Relaxed crystal structures

ZnBeSe2 (I-42d), relaxed in B3LYP:
{"group": "I-42d", "cell": {"a": 5.511, "c": 10.849}, "sites": [["Zn", "4a", 0, 0, 0], ["Be", "4b", 0, 0, 0.5], ["Se", "8d", 0.2842, 0.25, 0.125]]}

Zn15Be16SnSe32 (I-4), relaxed in B3LYP:
{"group": "I-4", "cell": {"a": 11.101, "c": 21.79}, "sites": [["Zn", "2a", 0, 0, 0], ["Zn", "4f", 0, 0.5, 0.0001], ["Zn", "8g", 0.0009, 0.2494, 0.875], ["Zn", "8g", 0.0006, 0.2542, 0.373], ["Zn", "8g", 0.2492, 0.7506, 0.7501], ["Be", "2c", 0, 0.5, 0.25], ["Be", "2d", 0, 0.5, 0.75], ["Be", "4e", 0, 0, 0.2505], ["Be", "8g", 0.0014, 0.7507, 0.1254], ["Be", "8g", 0.002, 0.2556, 0.627], ["Be", "8g", 0.2447, 0.2448, 0.0012], ["Sn", "2b", 0, 0, 0.5], ["Se", "8g", 0.1053, 0.3739, 0.1885], ["Se", "8g", 0.1073, 0.8746, 0.6869], ["Se", "8g", 0.1091, 0.3787, 0.6888], ["Se", "8g", 0.1085, 0.8748, 0.1883], ["Se", "8g", 0.1209, 0.1387, 0.0631], ["Se", "8g", 0.1252, 0.6418, 0.5622], ["Se", "8g", 0.125, 0.6427, 0.0624], ["Se", "8g", 0.1417, 0.1593, 0.5708]]}

CaZn15Be16Se32 (I-4), relaxed in B3LYP:
{"group": "I-4", "cell": {"a": 11.092, "c": 21.748}, "sites": [["Ca", "2a", 0, 0, 0], ["Zn", "2b", 0, 0, 0.5], ["Zn", "4f", 0, 0.5, 0.0001], ["Zn", "8g", 0.0004, 0.2534, 0.1265], ["Zn", "8g", 0.0007, 0.7506, 0.6249], ["Zn", "8g", 0.2492, 0.2495, 0.75], ["Be", "2c", 0, 0.5, 0.25], ["Be", "2d", 0, 0.5, 0.75], ["Be", "4e", 0, 0, 0.2495], ["Be", "8g", 0.0012, 0.2493, 0.3747], ["Be", "8g", 0.0023, 0.7454, 0.8735], ["Be", "8g", 0.2455, 0.7543, 0.4987], ["Se", "8g", 0.1057, 0.6261, 0.3117], ["Se", "8g", 0.1073, 0.1252, 0.8132], ["Se", "8g", 0.1084, 0.1251, 0.3118], ["Se", "8g", 0.109, 0.6219, 0.8114], ["Se", "8g", 0.1213, 0.8608, 0.437], ["Se", "8g", 0.1251, 0.3573, 0.4376], ["Se", "8g", 0.125, 0.3582, 0.9378], ["Se", "8g", 0.1376, 0.8446, 0.9315]]}

CaZn16Be15Se32 (I-4), relaxed in B3LYP:
{"group": "I-4", "cell": {"a": 11.093, "c": 21.998}, "sites": [["Ca", "2a", 0, 0, 0], ["Zn", "2c", 0, 0.5, 0.25], ["Zn", "2d", 0, 0.5, 0.75], ["Zn", "4e", 0, 0, 0.2499], ["Zn", "8g", 0.0007, 0.249, 0.3751], ["Zn", "8g", 0.0006, 0.7434, 0.871], ["Zn", "8g", 0.2434, 0.2441, 0.4996], ["Be", "2b", 0, 0, 0.5], ["Be", "4f", 0, 0.5, 0.5001], ["Be", "8g", 0.0013, 0.7508, 0.6255], ["Be", "8g", 0.0046, 0.2583, 0.1288], ["Be", "8g", 0.2481, 0.7513, 0.2492], ["Se", "8g", 0.1047, 0.1226, 0.563], ["Se", "8g", 0.1076, 0.6246, 0.0627], ["Se", "8g", 0.1082, 0.6251, 0.5631], ["Se", "8g", 0.1208, 0.3554, 0.6896], ["Se", "8g", 0.1235, 0.8577, 0.187], ["Se", "8g", 0.1257, 0.858, 0.6879], ["Se", "8g", 0.1278, 0.3638, 0.19], ["Se", "8g", 0.1296, 0.1471, 0.0736]]}

Zn15Be16GeSe32 (I-4), no spin, relaxed in B3LYP:
{"group": "I-4", "cell": {"a": 11.075, "c": 21.744}, "sites": [["Zn", "2a", 0, 0, 0], ["Zn", "4f", 0, 0.5, 0], ["Zn", "8g", 0.0006, 0.2497, 0.8751], ["Zn", "8g", 0.0005, 0.2524, 0.3738], ["Zn", "8g", 0.2497, 0.7503, 0.7501], ["Be", "2c", 0, 0.5, 0.25], ["Be", "2d", 0, 0.5, 0.75], ["Be", "4e", 0, 0, 0.2502], ["Be", "8g", 0.0008, 0.7503, 0.1252], ["Be", "8g", 0.0011, 0.2535, 0.6262], ["Be", "8g", 0.2466, 0.2468, 0.0006], ["Ge", "2b", 0, 0, 0.5], ["Se", "8g", 0.1063, 0.3744, 0.188], ["Se", "8g", 0.1075, 0.8747, 0.6873], ["Se", "8g", 0.1086, 0.3773, 0.6882], ["Se", "8g", 0.1082, 0.8749, 0.1879], ["Se", "8g", 0.1225, 0.1401, 0.0628], ["Se", "8g", 0.1251, 0.642, 0.5623], ["Se", "8g", 0.125, 0.6425, 0.0624], ["Se", "8g", 0.1352, 0.1529, 0.5676]]}

HgZn16Be15Se32 (I-4), relaxed in B3LYP:
{"group": "I-4", "cell": {"a": 11.081, "c": 21.912}, "sites": [["Hg", "2a", 0, 0, 0], ["Zn", "2c", 0, 0.5, 0.25], ["Zn", "2d", 0, 0.5, 0.75], ["Zn", "4e", 0, 0, 0.2499], ["Zn", "8g", 0.0005, 0.255, 0.1282], ["Zn", "8g", 0.0006, 0.2493, 0.6249], ["Zn", "8g", 0.2451, 0.2454, 0.5005], ["Be", "2b", 0, 0, 0.5], ["Be", "4f", 0, 0.5, 0.0001], ["Be", "8g", 0.0007, 0.7507, 0.3745], ["Be", "8g", 0.0024, 0.2561, 0.8722], ["Be", "8g", 0.2487, 0.7509, 0.7505], ["Se", "8g", 0.1056, 0.1231, 0.4371], ["Se", "8g", 0.1079, 0.6252, 0.437], ["Se", "8g", 0.1078, 0.6246, 0.9374], ["Se", "8g", 0.1219, 0.356, 0.311], ["Se", "8g", 0.1239, 0.8576, 0.8127], ["Se", "8g", 0.1255, 0.1424, 0.9285], ["Se", "8g", 0.1256, 0.858, 0.3121], ["Se", "8g", 0.1269, 0.362, 0.8108]]}

MgZn15Be16Se32 (I-4), relaxed in B3LYP:
{"group": "I-4", "cell": {"a": 11.038, "c": 21.733}, "sites": [["Mg", "2a", 0, 0, 0], ["Zn", "2b", 0, 0, 0.5], ["Zn", "4f", 0, 0.5, 0], ["Zn", "8g", 0.0002, 0.2499, 0.625], ["Zn", "8g", 0.0002, 0.7491, 0.1254], ["Zn", "8g", 0.2498, 0.7501, 0.75], ["Be", "2c", 0, 0.5, 0.25], ["Be", "2d", 0, 0.5, 0.75], ["Be", "4e", 0, 0, 0.2499], ["Be", "8g", 0.0003, 0.7502, 0.3749], ["Be", "8g", 0.0007, 0.2514, 0.8746], ["Be", "8g", 0.2487, 0.2487, 0.4996], ["Se", "8g", 0.1074, 0.3747, 0.3123], ["Se", "8g", 0.1082, 0.3758, 0.8122], ["Se", "8g", 0.108, 0.875, 0.3123], ["Se", "8g", 0.1077, 0.8749, 0.8127], ["Se", "8g", 0.124, 0.1413, 0.4373], ["Se", "8g", 0.125, 0.6423, 0.4375], ["Se", "8g", 0.1251, 0.642, 0.9376], ["Se", "8g", 0.128, 0.1456, 0.9361]]}

CdZn15Be16Se32 (I-4), relaxed in B3LYP:
{"group": "I-4", "cell": {"a": 11.052, "c": 21.755}, "sites": [["Cd", "2a", 0, 0, 0], ["Zn", "2b", 0, 0, 0.5], ["Zn", "4f", 0, 0.5, 0.0001], ["Zn", "8g", 0.0005, 0.2498, 0.625], ["Zn", "8g", 0.0001, 0.2519, 0.1259], ["Zn", "8g", 0.2496, 0.7503, 0.75], ["Be", "2c", 0, 0.5, 0.25], ["Be", "2d", 0, 0.5, 0.75], ["Be", "4e", 0, 0, 0.2498], ["Be", "8g", 0.0008, 0.2524, 0.8741], ["Be", "8g", 0.0006, 0.7503, 0.3748], ["Be", "8g", 0.2477, 0.2477, 0.4995], ["Se", "8g", 0.1067, 0.3744, 0.312], ["Se", "8g", 0.1084, 0.3765, 0.812], ["Se", "8g", 0.1082, 0.875, 0.3122], ["Se", "8g", 0.1076, 0.8749, 0.8128], ["Se", "8g", 0.1233, 0.1406, 0.4372], ["Se", "8g", 0.125, 0.6423, 0.4375], ["Se", "8g", 0.1251, 0.642, 0.9377], ["Se", "8g", 0.132, 0.1494, 0.9341]]}

PbZn15Be16Se32 (I-4), relaxed in B3LYP:
{"group": "I-4", "cell": {"a": 11.107, "c": 21.798}, "sites": [["Pb", "2a", 0, 0, 0], ["Zn", "2b", 0, 0, 0.5], ["Zn", "4f", 0, 0.5, 0.0001], ["Zn", "8g", 0.001, 0.2493, 0.625], ["Zn", "8g", 0.0005, 0.2546, 0.1272], ["Zn", "8g", 0.2491, 0.7507, 0.7499], ["Be", "2c", 0, 0.5, 0.25], ["Be", "2d", 0, 0.5, 0.75], ["Be", "4e", 0, 0, 0.2494], ["Be", "8g", 0.0022, 0.2559, 0.8729], ["Be", "8g", 0.0015, 0.7508, 0.3745], ["Be", "8g", 0.2444, 0.2445, 0.4986], ["Se", "8g", 0.105, 0.3738, 0.3114], ["Se", "8g", 0.1072, 0.8746, 0.8131], ["Se", "8g", 0.1092, 0.379, 0.8111], ["Se", "8g", 0.1086, 0.8748, 0.3117], ["Se", "8g", 0.1206, 0.1384, 0.4368], ["Se", "8g", 0.1251, 0.6419, 0.9379], ["Se", "8g", 0.1251, 0.6427, 0.4376], ["Se", "8g", 0.1432, 0.1607, 0.9283]]}

PbZn15Be16Se32 (I-4), relaxed in HSEsol:
{"group": "I-4", "cell": {"a": 10.876, "c": 21.299}, "sites": [["Pb", "2a", 0, 0, 0], ["Zn", "2b", 0, 0, 0.5], ["Zn", "4f", 0, 0.5, 0.0002], ["Zn", "8g", 0.0008, 0.2493, 0.6249], ["Zn", "8g", 0.001, 0.2548, 0.1274], ["Zn", "8g", 0.2491, 0.7507, 0.7497], ["Be", "2c", 0, 0.5, 0.25], ["Be", "2d", 0, 0.5, 0.75], ["Be", "4e", 0, 0, 0.2495], ["Be", "8g", 0.0015, 0.256, 0.8729], ["Be", "8g", 0.0017, 0.7508, 0.3746], ["Be", "8g", 0.244, 0.2444, 0.499], ["Se", "8g", 0.1055, 0.3736, 0.3114], ["Se", "8g", 0.1081, 0.8746, 0.8132], ["Se", "8g", 0.1102, 0.3793, 0.8111], ["Se", "8g", 0.1097, 0.8749, 0.3116], ["Se", "8g", 0.1204, 0.1375, 0.4368], ["Se", "8g", 0.1251, 0.6412, 0.9379], ["Se", "8g", 0.1253, 0.6418, 0.4377], ["Se", "8g", 0.1445, 0.1606, 0.9277]]}
